Relaxed structures: P63/mmc SrIn2P2(0001) on P63mc MgTe(11-20)

4 cells of SrIn2P2(0001) on 1 of MgTe(11-20), with [1-100] along [0001]; the film is strained by +4.5% and −4.0% in the plane and −0.1% along its normal. The learned potential PET-MAD placed the film on the substrate, for up to three pairs of terminations. DFT then relaxed up to 6 Å on each side of the interface, with the rest of the substrate held and the rest of the film rigid, and the same atoms of each slab alone.

The interface (24 In, 16 Mg, 24 P, 12 Sr and 16 Te atoms), relaxed in r2SCAN+rVV10:
92
Lattice="7.4361 0 0 0 7.8884 0 0 0 56" pbc="T T F"
Te 4.574 1.471 6.616
Te 0.86 6.427 6.619
Mg 7.114 0.871 7.337
Mg 3.399 7.025 7.339
Mg 3.771 2.609 9.002
Mg 0.056 5.284 9
Te 0.951 2.617 9.073
Te 4.671 5.275 9.07
Mg 0.02 1.315 11.349
Te 4.665 1.315 11.349
Te 0.947 6.574 11.349
Mg 3.738 6.574 11.349
Te 0.947 2.63 13.627
Mg 3.738 2.63 13.627
Mg 0.02 5.259 13.627
Te 4.665 5.259 13.627
Mg 0.02 1.315 15.904
Te 4.665 1.315 15.904
Te 0.947 6.574 15.904
Mg 3.738 6.574 15.904
Te 0.914 2.643 18.2
Mg 3.699 2.624 18.154
Te 4.632 5.24 18.197
Mg 7.417 5.259 18.151
Te 4.648 1.22 20.348
Te 0.93 6.657 20.349
Mg 7.407 1.363 20.5
Mg 3.688 6.514 20.501
Mg 3.795 2.378 22.701
Te 0.989 2.81 22.698
Te 4.707 5.061 22.697
Mg 0.077 5.492 22.699
In 4.336 0.97 25.07
In 0.618 6.892 25.072
In 0.541 2.878 25.515
In 4.26 4.985 25.514
P 6.73 0.873 26.407
P 2.999 2.951 26.443
P 6.717 4.912 26.443
P 3.013 6.99 26.407
Sr 1.723 0.969 28.388
Sr 5.429 2.903 28.386
Sr 1.712 4.959 28.387
Sr 5.441 6.893 28.389
P 4.147 0.973 30.331
P 0.429 2.945 30.331
P 4.147 4.917 30.331
P 0.429 6.889 30.331
In 6.583 0.973 31.456
In 2.865 2.945 31.456
In 6.583 4.917 31.456
In 2.865 6.889 31.456
In 6.582 0.972 34.236
In 2.864 2.944 34.236
In 6.582 4.916 34.236
In 2.864 6.888 34.236
P 4.145 0.971 35.365
P 0.427 2.943 35.365
P 4.145 4.916 35.365
P 0.427 6.888 35.365
Sr 1.688 0.972 37.313
Sr 5.406 2.944 37.313
Sr 1.688 4.916 37.313
Sr 5.406 6.888 37.313
P 6.665 0.97 39.263
P 2.947 2.942 39.263
P 6.665 4.914 39.263
P 2.947 6.886 39.263
In 4.228 0.969 40.392
In 0.51 2.941 40.392
In 4.228 4.913 40.392
In 0.51 6.885 40.392
In 4.23 0.972 43.172
In 0.512 2.944 43.172
In 4.23 4.916 43.172
In 0.512 6.888 43.172
P 6.667 0.972 44.301
P 2.949 2.944 44.301
P 6.667 4.916 44.301
P 2.949 6.889 44.301
Sr 1.666 0.974 46.276
Sr 5.384 2.946 46.276
Sr 1.666 4.918 46.276
Sr 5.384 6.89 46.276
P 4.101 0.972 48.202
P 0.383 2.944 48.202
P 4.101 4.916 48.202
P 0.383 6.888 48.202
In 6.512 0.969 49.404
In 2.794 2.941 49.404
In 6.512 4.913 49.404
In 2.794 6.885 49.404

The strained slab of P63/mmc SrIn2P2(0001) alone (24 In, 24 P and 12 Sr atoms), relaxed in r2SCAN+rVV10:
60
Lattice="7.4361 0 0 0 7.8884 0 0 0 38.4" pbc="T T F"
In 0.338 2.944 6.847
In 0.338 6.887 6.847
In 4.336 0.972 7.96
In 4.337 4.916 7.959
P 2.885 2.944 8.399
P 2.886 6.888 8.399
P 6.714 0.971 8.584
P 6.714 4.916 8.585
Sr 1.651 0.972 10.453
Sr 1.652 4.916 10.453
Sr 5.496 2.944 10.586
Sr 5.496 6.888 10.586
P 4.142 0.973 12.467
P 0.424 2.945 12.467
P 4.142 4.917 12.467
P 0.424 6.889 12.467
In 6.578 0.972 13.592
In 2.86 2.944 13.592
In 6.578 4.916 13.592
In 2.86 6.888 13.592
In 6.578 0.971 16.372
In 2.86 2.943 16.372
In 6.578 4.915 16.372
In 2.86 6.887 16.372
P 4.141 0.971 17.502
P 0.423 2.943 17.502
P 4.141 4.915 17.502
P 0.423 6.887 17.502
Sr 1.683 0.971 19.45
Sr 5.401 2.943 19.45
Sr 1.683 4.915 19.45
Sr 5.401 6.887 19.45
P 6.66 0.97 21.399
P 2.942 2.942 21.399
P 6.66 4.914 21.399
P 2.942 6.886 21.399
In 4.223 0.969 22.528
In 0.505 2.941 22.528
In 4.223 4.913 22.528
In 0.505 6.885 22.528
In 4.225 0.972 25.309
In 0.507 2.944 25.309
In 4.225 4.916 25.309
In 0.507 6.888 25.309
P 6.662 0.972 26.438
P 2.944 2.944 26.438
P 6.662 4.916 26.438
P 2.944 6.888 26.438
Sr 1.662 0.973 28.412
Sr 5.38 2.946 28.412
Sr 1.662 4.918 28.412
Sr 5.38 6.89 28.412
P 4.096 0.972 30.339
P 0.378 2.944 30.339
P 4.096 4.916 30.339
P 0.378 6.888 30.339
In 6.508 0.968 31.541
In 2.79 2.94 31.541
In 6.508 4.912 31.541
In 2.79 6.884 31.541
